Relaxed structures from a DFT study of Mo at the Σ5 (210)[001] symmetric tilt grain boundary in fcc Rh

They can include metastable forms and reference structures, such as a clean host or a free molecule. Learned potentials proposed many of the starting structures, and made any amorphous part.

A periodic cell (MoRh149), relaxed in r2SCAN with the first 25 atoms held:
150
Lattice="9.5015 -4.2492 0 0 8.4984 0 0 0 26.248" pbc="T T T"
Rh 6.651 -1.635 1.146
Rh 0.95 2.614 1.146
Rh 4.751 2.614 1.146
Rh 8.551 2.614 1.146
Rh 2.85 6.863 1.146
Rh 8.551 -3.368 1.787
Rh 2.85 0.881 1.787
Rh 6.651 0.881 1.787
Rh 0.95 5.13 1.787
Rh 4.751 5.13 1.787
Rh 8.551 -3.421 24.378
Rh 2.85 0.828 24.378
Rh 6.651 0.828 24.378
Rh 0.95 5.077 24.378
Rh 4.751 5.077 24.378
Rh 6.651 -1.704 25.025
Rh 0.95 2.545 25.025
Rh 4.751 2.545 25.025
Rh 8.551 2.545 25.025
Rh 2.85 6.794 25.025
Rh 0.95 0.021 26.214
Rh 4.751 0.021 26.214
Rh 8.551 0.021 26.214
Rh 2.85 4.27 26.214
Rh 6.651 4.27 26.214
Rh 4.751 -0.818 2.692
Rh 8.552 -0.819 2.692
Rh 2.851 3.431 2.692
Rh 6.65 3.432 2.692
Rh 0.951 7.681 2.692
Rh 6.651 -2.54 3.579
Rh 0.95 1.71 3.579
Rh 4.752 1.708 3.578
Rh 8.551 1.711 3.571
Rh 2.849 5.958 3.578
Rh 2.851 0.024 4.378
Rh 6.649 0.024 4.38
Rh 0.951 4.274 4.38
Rh 4.75 4.273 4.378
Rh 8.551 4.274 4.379
Rh 4.752 -1.683 5.246
Rh 2.848 2.567 5.246
Rh 6.65 2.568 5.248
Rh 0.949 6.817 5.247
Rh 8.551 -1.678 5.25
Rh 0.949 0.872 6.13
Rh 4.756 0.869 6.127
Rh 8.552 0.878 6.104
Rh 2.845 5.119 6.127
Rh 6.652 5.122 6.13
Rh 2.849 -0.818 6.912
Rh 6.658 -0.816 6.921
Rh 0.943 3.433 6.921
Rh 4.752 3.431 6.912
Rh 8.551 3.426 6.916
Rh 8.552 -2.52 7.795
Rh 2.864 1.727 7.782
Rh 6.653 1.725 7.803
Rh 0.949 5.975 7.803
Rh 4.738 5.975 7.783
Rh 0.951 0.025 8.669
Rh 4.755 0.03 8.662
Rh 8.552 0.014 8.711
Rh 2.847 4.279 8.662
Rh 6.65 4.274 8.669
Rh 6.656 -1.654 9.462
Rh 0.945 2.595 9.462
Rh 4.737 2.611 9.461
Rh 8.552 2.575 9.465
Rh 2.864 6.861 9.461
Rh 8.551 -3.377 10.34
Rh 2.847 0.877 10.346
Rh 4.754 5.126 10.347
Rh 6.652 0.853 10.367
Rh 0.948 5.102 10.366
Rh 4.743 -0.832 11.258
Mo 8.551 -0.824 11.283
Rh 2.858 3.417 11.257
Rh 6.648 3.426 11.26
Rh 0.953 7.675 11.26
Rh 6.675 -2.524 11.906
Rh 0.926 1.724 11.905
Rh 4.741 1.697 11.9
Rh 8.552 1.7 11.897
Rh 2.86 5.946 11.9
Rh 6.664 -0.024 13.045
Rh 0.938 4.225 13.044
Rh 2.87 -0.038 13.114
Rh 4.732 4.211 13.114
Rh 8.552 4.294 13.1
Rh 6.64 -2.609 14.279
Rh 0.959 1.641 14.278
Rh 4.742 1.664 14.272
Rh 8.551 1.672 14.266
Rh 2.857 5.913 14.272
Rh 4.765 -0.864 14.913
Rh 8.552 -0.862 14.879
Rh 2.837 3.385 14.913
Rh 6.65 3.38 14.909
Rh 0.953 7.629 14.909
Rh 8.551 -3.416 15.818
Rh 2.852 0.827 15.819
Rh 6.65 0.831 15.809
Rh 0.949 5.08 15.809
Rh 4.748 5.076 15.819
Rh 6.651 -1.694 16.703
Rh 0.949 2.555 16.703
Rh 4.751 2.552 16.709
Rh 8.551 2.551 16.704
Rh 2.849 6.801 16.709
Rh 0.95 -0.012 17.503
Rh 4.754 -0.014 17.501
Rh 8.552 -0.014 17.494
Rh 2.847 4.235 17.502
Rh 6.651 4.237 17.503
Rh 8.551 -2.56 18.372
Rh 2.851 1.688 18.372
Rh 6.651 1.69 18.37
Rh 0.95 5.939 18.37
Rh 4.749 5.938 18.372
Rh 2.852 -0.865 19.254
Rh 6.652 -0.866 19.25
Rh 0.949 3.383 19.251
Rh 4.749 3.384 19.254
Rh 8.551 3.384 19.252
Rh 0.951 0.821 20.037
Rh 4.751 0.821 20.037
Rh 8.551 0.821 20.035
Rh 2.85 5.07 20.037
Rh 6.651 5.07 20.038
Rh 4.751 -1.731 20.922
Rh 8.551 -1.731 20.921
Rh 2.85 2.518 20.922
Rh 6.651 2.517 20.919
Rh 0.95 6.766 20.919
Rh 2.85 -0.03 21.79
Rh 6.651 -0.03 21.789
Rh 0.95 4.219 21.789
Rh 4.751 4.219 21.79
Rh 8.551 4.219 21.79
Rh 6.651 -2.596 22.585
Rh 0.951 1.653 22.585
Rh 4.751 1.653 22.585
Rh 8.552 1.652 22.582
Rh 2.85 5.902 22.585
Rh 4.751 -0.871 23.475
Rh 8.552 -0.871 23.475
Rh 2.851 3.378 23.475
Rh 6.652 3.377 23.473
Rh 0.95 7.627 23.474

A periodic cell (MoRh149), relaxed in r2SCAN with the first 25 atoms held:
150
Lattice="9.5015 -4.2492 0 0 8.4984 0 0 0 26.248" pbc="T T T"
Rh 6.651 -1.635 1.146
Rh 0.95 2.614 1.146
Rh 4.751 2.614 1.146
Rh 8.551 2.614 1.146
Rh 2.85 6.863 1.146
Rh 8.551 -3.368 1.787
Rh 2.85 0.881 1.787
Rh 6.651 0.881 1.787
Rh 0.95 5.13 1.787
Rh 4.751 5.13 1.787
Rh 8.551 -3.421 24.378
Rh 2.85 0.828 24.378
Rh 6.651 0.828 24.378
Rh 0.95 5.077 24.378
Rh 4.751 5.077 24.378
Rh 6.651 -1.704 25.025
Rh 0.95 2.545 25.025
Rh 4.751 2.545 25.025
Rh 8.551 2.545 25.025
Rh 2.85 6.794 25.025
Rh 0.95 0.021 26.214
Rh 4.751 0.021 26.214
Rh 8.551 0.021 26.214
Rh 2.85 4.27 26.214
Rh 6.651 4.27 26.214
Rh 4.751 -0.817 2.693
Rh 8.551 -0.818 2.693
Rh 2.851 3.432 2.693
Rh 6.651 3.432 2.693
Rh 0.95 7.68 2.697
Rh 6.65 -2.539 3.578
Rh 0.95 1.711 3.579
Rh 4.751 1.71 3.578
Rh 8.55 1.71 3.58
Rh 2.851 5.959 3.58
Rh 2.851 0.027 4.377
Rh 6.65 0.026 4.378
Rh 0.95 4.275 4.377
Rh 4.751 4.275 4.378
Rh 8.55 4.277 4.378
Rh 4.75 -1.677 5.247
Rh 8.55 -1.677 5.248
Rh 2.85 2.572 5.248
Rh 6.65 2.572 5.247
Rh 0.95 6.821 5.246
Rh 0.95 0.877 6.127
Rh 4.751 0.877 6.127
Rh 8.549 0.876 6.13
Rh 2.853 5.126 6.129
Rh 6.651 5.126 6.127
Rh 2.85 -0.812 6.911
Rh 6.651 -0.814 6.913
Rh 0.95 3.439 6.915
Rh 4.75 3.435 6.914
Rh 8.551 3.437 6.912
Rh 8.553 -2.51 7.799
Rh 2.849 1.74 7.799
Rh 6.658 1.735 7.796
Rh 0.951 5.991 7.787
Rh 4.745 5.984 7.796
Rh 0.95 0.034 8.668
Rh 4.75 0.035 8.661
Rh 8.555 0.033 8.671
Rh 2.847 4.282 8.671
Rh 6.652 4.285 8.661
Rh 6.641 -1.654 9.45
Rh 0.95 2.604 9.463
Rh 4.762 2.595 9.45
Rh 8.555 2.598 9.462
Rh 2.846 6.848 9.462
Rh 6.657 0.868 10.348
Rh 4.744 5.117 10.347
Rh 8.551 -3.375 10.354
Rh 2.85 0.875 10.353
Rh 0.95 5.108 10.396
Rh 4.767 -0.814 11.246
Rh 6.635 3.435 11.247
Rh 8.576 -0.828 11.312
Rh 2.827 3.422 11.31
Rh 0.95 7.649 11.253
Rh 6.647 -2.541 11.898
Rh 0.95 1.705 11.896
Rh 4.754 1.708 11.898
Rh 8.542 1.713 11.896
Rh 2.86 5.962 11.895
Rh 2.853 -0.011 13.089
Rh 6.648 0.005 13.086
Mo 0.952 4.199 13.095
Rh 8.55 4.24 13.09
Rh 4.755 4.254 13.087
Rh 6.647 -2.594 14.272
Rh 0.95 1.649 14.272
Rh 4.753 1.655 14.272
Rh 8.546 1.66 14.271
Rh 2.856 5.91 14.271
Rh 4.77 -0.857 14.918
Rh 8.576 -0.87 14.853
Rh 2.828 3.379 14.854
Rh 6.634 3.392 14.918
Rh 0.951 7.607 14.912
Rh 8.551 -3.421 15.812
Rh 2.85 0.828 15.813
Rh 6.658 0.821 15.817
Rh 0.95 5.06 15.771
Rh 4.743 5.071 15.817
Rh 6.64 -1.706 16.714
Rh 4.762 2.544 16.714
Rh 8.555 2.547 16.701
Rh 0.95 2.553 16.7
Rh 2.846 6.797 16.702
Rh 0.95 -0.017 17.497
Rh 4.751 -0.016 17.504
Rh 8.555 -0.019 17.494
Rh 2.847 4.23 17.494
Rh 6.652 4.233 17.504
Rh 8.553 -2.562 18.368
Rh 2.849 1.687 18.368
Rh 6.658 1.683 18.37
Rh 0.95 5.94 18.382
Rh 4.744 5.932 18.37
Rh 0.95 3.385 19.249
Rh 2.85 -0.867 19.253
Rh 6.651 -0.87 19.251
Rh 4.751 3.38 19.251
Rh 8.552 3.382 19.253
Rh 0.95 0.821 20.036
Rh 4.751 0.82 20.036
Rh 8.549 0.82 20.033
Rh 2.853 5.069 20.034
Rh 6.651 5.069 20.036
Rh 4.751 -1.732 20.921
Rh 8.551 -1.732 20.919
Rh 2.851 2.518 20.919
Rh 6.651 2.518 20.92
Rh 0.951 6.766 20.922
Rh 2.851 -0.029 21.79
Rh 6.65 -0.032 21.789
Rh 0.95 4.218 21.79
Rh 4.752 4.218 21.79
Rh 8.551 4.22 21.79
Rh 6.651 -2.597 22.585
Rh 0.951 1.653 22.584
Rh 4.752 1.653 22.585
Rh 8.551 1.651 22.583
Rh 2.852 5.901 22.583
Rh 4.751 -0.871 23.475
Rh 8.551 -0.872 23.475
Rh 2.852 3.378 23.475
Rh 6.652 3.378 23.474
Rh 0.95 7.625 23.47

A slab (MoRh149, net moment 7 μB), relaxed in r2SCAN with the first 25 atoms held:
150
Lattice="9.5015 -4.2492 0 0 8.4984 0 0 0 37.74" pbc="T T F"
Rh 8.548 -3.457 17.471
Rh 2.847 0.792 17.471
Rh 6.647 0.792 17.471
Rh 0.946 5.041 17.471
Rh 4.747 5.041 17.471
Rh 6.647 -1.758 18.122
Rh 0.947 2.491 18.122
Rh 4.747 2.491 18.122
Rh 8.548 2.491 18.122
Rh 2.847 6.74 18.122
Rh 0.947 0.028 19.313
Rh 4.747 0.028 19.313
Rh 8.548 0.028 19.313
Rh 2.847 4.278 19.313
Rh 6.647 4.278 19.313
Rh 6.647 -1.56 20.485
Rh 0.947 2.688 20.485
Rh 4.747 2.688 20.485
Rh 8.548 2.688 20.485
Rh 2.847 6.938 20.485
Rh 8.548 -3.306 21.118
Rh 2.847 0.943 21.118
Rh 6.647 0.943 21.118
Rh 0.946 5.192 21.118
Rh 4.747 5.192 21.118
Rh 2.846 -0.075 6.494
Rh 6.646 -0.075 6.494
Rh 0.945 4.174 6.494
Rh 4.746 4.174 6.494
Rh 8.546 4.174 6.494
Rh 6.646 -2.635 7.256
Rh 0.945 1.614 7.256
Rh 4.746 1.614 7.256
Rh 8.546 1.614 7.256
Rh 2.845 5.863 7.256
Rh 4.745 -0.954 8.012
Rh 8.545 -0.954 8.012
Rh 2.845 3.295 8.012
Rh 6.645 3.295 8.012
Rh 0.944 7.544 8.012
Rh 8.546 -3.464 8.923
Rh 2.845 0.785 8.923
Rh 6.646 0.785 8.923
Rh 0.945 5.035 8.923
Rh 4.745 5.035 8.923
Rh 6.646 -1.754 9.776
Rh 0.945 2.495 9.776
Rh 4.746 2.495 9.775
Rh 8.546 2.495 9.776
Rh 2.845 6.744 9.775
Rh 0.946 -0.071 10.595
Rh 4.746 -0.071 10.595
Rh 8.547 -0.07 10.595
Rh 2.846 4.179 10.595
Rh 6.646 4.179 10.595
Rh 8.547 -2.623 11.459
Rh 2.846 1.626 11.459
Rh 6.646 1.626 11.459
Rh 0.945 5.875 11.459
Rh 4.746 5.875 11.459
Rh 2.846 -0.931 12.316
Rh 6.647 -0.931 12.316
Rh 0.946 3.318 12.316
Rh 4.747 3.318 12.316
Rh 8.547 3.318 12.316
Rh 0.946 0.76 13.127
Rh 4.746 0.76 13.127
Rh 8.547 0.76 13.127
Rh 2.846 5.01 13.127
Rh 6.647 5.01 13.127
Rh 4.747 -1.781 14.018
Rh 8.547 -1.781 14.018
Rh 2.846 2.468 14.018
Rh 6.647 2.468 14.018
Rh 0.946 6.717 14.018
Rh 2.847 -0.082 14.872
Rh 6.648 -0.082 14.872
Rh 0.947 4.167 14.872
Rh 4.747 4.167 14.872
Rh 8.548 4.167 14.872
Rh 6.647 -2.648 15.671
Rh 0.946 1.601 15.67
Rh 4.747 1.601 15.671
Rh 8.547 1.601 15.671
Rh 2.846 5.851 15.671
Rh 4.747 -0.913 16.567
Rh 8.548 -0.912 16.567
Rh 2.847 3.337 16.567
Rh 6.648 3.337 16.567
Rh 0.947 7.586 16.567
Rh 4.747 -0.755 22.035
Rh 8.545 -0.756 22.037
Rh 2.85 3.494 22.037
Rh 6.647 3.494 22.035
Rh 0.947 7.743 22.038
Rh 6.647 -2.475 22.908
Rh 0.947 1.78 22.912
Rh 4.747 1.774 22.909
Rh 8.547 1.776 22.913
Rh 2.847 6.026 22.913
Rh 2.847 0.093 23.714
Rh 6.651 0.088 23.715
Rh 0.947 4.344 23.7
Rh 4.744 4.337 23.715
Rh 8.548 4.342 23.713
Rh 4.746 -1.615 24.59
Rh 8.547 -1.619 24.597
Rh 2.846 2.63 24.597
Rh 6.647 2.634 24.59
Rh 0.946 6.88 24.598
Rh 4.761 0.929 25.441
Rh 6.634 5.179 25.441
Rh 0.947 0.941 25.456
Rh 8.544 0.933 25.462
Rh 2.85 5.183 25.462
Rh 2.844 -0.75 26.274
Rh 6.656 -0.75 26.276
Rh 0.946 3.486 26.28
Rh 4.737 3.499 26.276
Rh 8.548 3.499 26.274
Rh 6.632 1.823 27.13
Rh 0.946 6.037 27.135
Rh 4.762 6.073 27.13
Rh 8.562 -2.443 27.152
Rh 2.831 1.806 27.152
Rh 0.945 0.135 27.995
Rh 4.75 0.115 27.977
Rh 8.573 0.091 27.991
Rh 2.82 4.341 27.991
Rh 6.643 4.365 27.977
Rh 6.647 -1.594 28.815
Rh 4.745 2.655 28.815
Rh 8.548 2.657 28.813
Rh 2.844 6.906 28.813
Mo 0.945 2.662 28.913
Rh 8.551 -3.312 29.706
Rh 2.84 0.937 29.707
Rh 6.646 0.921 29.709
Rh 0.945 5.165 29.712
Rh 4.745 5.17 29.709
Rh 4.77 -0.778 30.499
Rh 8.535 -0.758 30.506
Rh 2.857 3.49 30.505
Rh 6.621 3.471 30.5
Rh 0.946 7.758 30.505
Rh 6.646 -2.49 31.249
Rh 4.748 1.759 31.249
Rh 8.548 1.823 31.246
Rh 2.846 6.072 31.246
Rh 0.945 1.787 31.272

A slab (MoRh149, net moment 4.1 μB), relaxed in r2SCAN with the first 25 atoms held:
150
Lattice="9.5015 -4.2492 0 0 8.4984 0 0 0 37.74" pbc="T T F"
Rh 8.548 -3.457 17.471
Rh 2.847 0.792 17.471
Rh 6.647 0.792 17.471
Rh 0.946 5.041 17.471
Rh 4.747 5.041 17.471
Rh 6.647 -1.758 18.122
Rh 0.947 2.491 18.122
Rh 4.747 2.491 18.122
Rh 8.548 2.491 18.122
Rh 2.847 6.74 18.122
Rh 0.947 0.028 19.313
Rh 4.747 0.028 19.313
Rh 8.548 0.028 19.313
Rh 2.847 4.278 19.313
Rh 6.647 4.278 19.313
Rh 6.647 -1.56 20.485
Rh 0.947 2.688 20.485
Rh 4.747 2.688 20.485
Rh 8.548 2.688 20.485
Rh 2.847 6.938 20.485
Rh 8.548 -3.306 21.118
Rh 2.847 0.943 21.118
Rh 6.647 0.943 21.118
Rh 0.946 5.192 21.118
Rh 4.747 5.192 21.118
Rh 2.845 -0.076 6.494
Rh 6.646 -0.076 6.494
Rh 0.945 4.174 6.494
Rh 4.746 4.174 6.493
Rh 8.546 4.174 6.494
Rh 6.646 -2.635 7.256
Rh 0.945 1.614 7.256
Rh 4.745 1.614 7.256
Rh 8.546 1.614 7.256
Rh 2.845 5.863 7.256
Rh 4.745 -0.954 8.012
Rh 8.545 -0.954 8.012
Rh 2.845 3.295 8.012
Rh 6.645 3.295 8.012
Rh 0.944 7.544 8.012
Rh 8.546 -3.464 8.923
Rh 2.845 0.785 8.923
Rh 6.646 0.785 8.923
Rh 0.945 5.034 8.923
Rh 4.745 5.034 8.923
Rh 6.646 -1.754 9.775
Rh 0.945 2.495 9.775
Rh 4.746 2.495 9.775
Rh 8.546 2.495 9.775
Rh 2.845 6.744 9.775
Rh 0.945 -0.071 10.595
Rh 4.746 -0.071 10.595
Rh 8.547 -0.071 10.595
Rh 2.846 4.178 10.595
Rh 6.646 4.179 10.595
Rh 8.546 -2.624 11.459
Rh 2.846 1.626 11.459
Rh 6.646 1.626 11.459
Rh 0.945 5.875 11.459
Rh 4.746 5.875 11.459
Rh 2.846 -0.932 12.316
Rh 6.647 -0.932 12.316
Rh 0.946 3.318 12.316
Rh 4.747 3.318 12.316
Rh 8.547 3.318 12.316
Rh 0.946 0.76 13.127
Rh 4.746 0.76 13.127
Rh 8.547 0.76 13.127
Rh 2.846 5.009 13.127
Rh 6.647 5.01 13.127
Rh 4.747 -1.781 14.018
Rh 8.547 -1.781 14.018
Rh 2.846 2.468 14.017
Rh 6.647 2.468 14.018
Rh 0.946 6.717 14.018
Rh 2.847 -0.083 14.872
Rh 6.648 -0.083 14.872
Rh 0.947 4.167 14.872
Rh 4.747 4.167 14.872
Rh 8.548 4.167 14.872
Rh 6.647 -2.648 15.67
Rh 0.946 1.601 15.671
Rh 4.746 1.601 15.671
Rh 8.547 1.601 15.67
Rh 2.846 5.85 15.67
Rh 4.747 -0.913 16.567
Rh 8.548 -0.912 16.567
Rh 2.847 3.336 16.567
Rh 6.648 3.337 16.567
Rh 0.947 7.586 16.567
Rh 4.747 -0.756 22.038
Rh 8.55 -0.757 22.038
Rh 2.847 3.495 22.032
Rh 6.646 3.492 22.038
Rh 0.947 7.742 22.038
Rh 6.648 -2.474 22.909
Rh 0.944 1.776 22.911
Rh 4.75 1.775 22.911
Rh 8.547 1.775 22.91
Rh 2.847 6.025 22.911
Rh 2.847 0.094 23.713
Rh 6.647 0.088 23.71
Rh 0.946 4.339 23.716
Rh 4.748 4.339 23.716
Rh 8.548 4.337 23.71
Rh 4.747 -1.617 24.597
Rh 8.55 -1.621 24.598
Rh 2.846 2.639 24.577
Rh 6.644 2.628 24.598
Rh 0.946 6.882 24.597
Rh 0.952 0.938 25.459
Rh 4.742 0.938 25.459
Rh 8.547 0.936 25.455
Rh 2.846 5.182 25.457
Rh 6.647 5.185 25.455
Rh 2.846 -0.757 26.268
Rh 6.66 -0.76 26.26
Rh 0.945 3.493 26.28
Rh 4.746 3.493 26.279
Rh 8.533 3.489 26.259
Rh 8.554 -2.446 27.143
Rh 6.639 1.804 27.143
Rh 0.944 6.048 27.143
Rh 4.747 6.048 27.143
Rh 2.846 1.781 27.175
Rh 0.951 0.111 27.98
Rh 4.741 0.111 27.979
Rh 8.53 0.125 27.98
Rh 2.846 4.35 27.971
Rh 6.663 4.374 27.98
Rh 6.646 -1.596 28.817
Rh 0.961 2.647 28.831
Rh 4.73 2.647 28.831
Rh 8.546 2.652 28.817
Rh 2.846 6.926 28.812
Rh 8.576 -3.337 29.738
Rh 6.615 0.912 29.739
Rh 0.947 5.173 29.729
Rh 4.743 5.172 29.729
Mo 2.845 0.956 29.771
Rh 4.723 -0.76 30.481
Rh 8.539 -0.764 30.48
Rh 2.846 3.526 30.472
Rh 6.654 3.485 30.48
Rh 0.969 7.739 30.482
Rh 6.671 -2.487 31.239
Rh 8.523 1.762 31.239
Rh 1.008 1.757 31.267
Rh 4.684 1.757 31.266
Rh 2.846 6.119 31.266

A slab (MoRh149, net moment 3.7 μB), relaxed in r2SCAN with the first 25 atoms held:
150
Lattice="9.5015 -4.2492 0 0 8.4984 0 0 0 37.74" pbc="T T F"
Rh 8.548 -3.457 17.471
Rh 2.847 0.792 17.471
Rh 6.647 0.792 17.471
Rh 0.946 5.041 17.471
Rh 4.747 5.041 17.471
Rh 6.647 -1.758 18.122
Rh 0.947 2.491 18.122
Rh 4.747 2.491 18.122
Rh 8.548 2.491 18.122
Rh 2.847 6.74 18.122
Rh 0.947 0.028 19.313
Rh 4.747 0.028 19.313
Rh 8.548 0.028 19.313
Rh 2.847 4.278 19.313
Rh 6.647 4.278 19.313
Rh 6.647 -1.56 20.485
Rh 0.947 2.688 20.485
Rh 4.747 2.688 20.485
Rh 8.548 2.688 20.485
Rh 2.847 6.938 20.485
Rh 8.548 -3.306 21.118
Rh 2.847 0.943 21.118
Rh 6.647 0.943 21.118
Rh 0.946 5.192 21.118
Rh 4.747 5.192 21.118
Rh 6.638 -0.076 6.493
Rh 2.718 0.05 6.451
Rh 0.946 4.084 6.465
Rh 4.754 4.174 6.493
Rh 8.675 4.301 6.45
Rh 6.651 -2.627 7.247
Rh 4.742 1.623 7.247
Mo 0.945 1.647 7.255
Rh 8.535 1.606 7.266
Rh 2.857 5.855 7.267
Rh 8.532 -0.955 8.011
Rh 4.725 -0.928 8
Rh 2.859 3.294 8.011
Rh 6.666 3.321 8
Rh 0.944 7.497 8.057
Rh 8.567 -3.459 8.905
Rh 2.824 0.79 8.904
Rh 6.622 0.805 8.921
Rh 0.945 5.008 8.906
Rh 4.77 5.055 8.921
Rh 0.946 2.491 9.739
Rh 6.647 -1.756 9.775
Rh 4.744 2.493 9.775
Rh 8.541 2.494 9.77
Rh 2.851 6.744 9.77
Rh 0.945 -0.075 10.598
Rh 4.761 -0.079 10.611
Rh 8.542 -0.073 10.594
Rh 2.85 4.176 10.595
Rh 6.632 4.17 10.61
Rh 8.549 -2.622 11.451
Rh 2.843 1.628 11.451
Rh 6.647 1.625 11.46
Rh 0.945 5.868 11.453
Rh 4.745 5.874 11.46
Rh 2.846 -0.928 12.313
Rh 6.651 -0.934 12.317
Rh 0.946 3.326 12.339
Rh 4.743 3.315 12.317
Rh 8.548 3.321 12.313
Rh 0.946 0.766 13.123
Rh 4.744 0.759 13.131
Rh 8.547 0.763 13.128
Rh 2.845 5.012 13.128
Rh 6.649 5.008 13.13
Rh 4.747 -1.781 14.018
Rh 8.544 -1.78 14.013
Rh 2.849 2.469 14.014
Rh 6.646 2.469 14.018
Rh 0.946 6.719 14.014
Rh 2.848 -0.082 14.872
Rh 6.649 -0.082 14.872
Rh 0.947 4.17 14.879
Rh 4.747 4.167 14.872
Rh 8.548 4.168 14.872
Rh 6.647 -2.648 15.672
Rh 0.946 1.603 15.671
Rh 4.746 1.601 15.672
Rh 8.546 1.604 15.672
Rh 2.847 5.853 15.672
Rh 4.748 -0.912 16.567
Rh 8.547 -0.913 16.567
Rh 2.848 3.336 16.567
Rh 6.647 3.337 16.568
Rh 0.947 7.588 16.566
Rh 4.747 -0.757 22.038
Rh 8.548 -0.757 22.038
Rh 2.847 3.492 22.038
Rh 6.648 3.492 22.038
Rh 0.947 7.742 22.038
Rh 6.648 -2.474 22.91
Rh 0.947 1.775 22.91
Rh 4.747 1.776 22.91
Rh 8.548 1.775 22.91
Rh 2.847 6.025 22.91
Rh 2.847 0.09 23.712
Rh 6.648 0.09 23.712
Rh 0.947 4.339 23.712
Rh 4.747 4.339 23.712
Rh 8.548 4.339 23.712
Rh 4.747 -1.618 24.595
Rh 8.547 -1.618 24.595
Rh 2.846 2.632 24.595
Rh 6.647 2.632 24.595
Rh 0.946 6.881 24.595
Rh 0.947 0.937 25.454
Rh 4.747 0.937 25.454
Rh 8.548 0.937 25.454
Rh 2.847 5.186 25.454
Rh 6.648 5.186 25.454
Rh 2.846 -0.752 26.271
Rh 6.647 -0.752 26.27
Rh 0.946 3.498 26.27
Rh 4.746 3.498 26.27
Rh 8.547 3.498 26.27
Rh 8.547 -2.447 27.141
Rh 2.846 1.802 27.141
Rh 6.647 1.802 27.141
Rh 0.946 6.052 27.141
Rh 4.747 6.052 27.141
Rh 0.946 0.113 27.977
Rh 4.746 0.113 27.977
Rh 8.547 0.113 27.977
Rh 2.846 4.362 27.977
Rh 6.646 4.362 27.977
Rh 6.646 -1.592 28.814
Rh 0.946 2.657 28.814
Rh 4.746 2.657 28.814
Rh 8.547 2.657 28.814
Rh 2.846 6.906 28.814
Rh 8.546 -3.331 29.726
Rh 2.845 0.918 29.726
Rh 6.646 0.918 29.726
Rh 0.945 5.168 29.726
Rh 4.745 5.168 29.726
Rh 4.746 -0.763 30.489
Rh 8.547 -0.763 30.489
Rh 2.846 3.486 30.489
Rh 6.646 3.486 30.489
Rh 0.946 7.735 30.489
Rh 6.647 -2.457 31.247
Rh 0.946 1.792 31.247
Rh 4.747 1.792 31.247
Rh 8.547 1.792 31.247
Rh 2.846 6.042 31.247
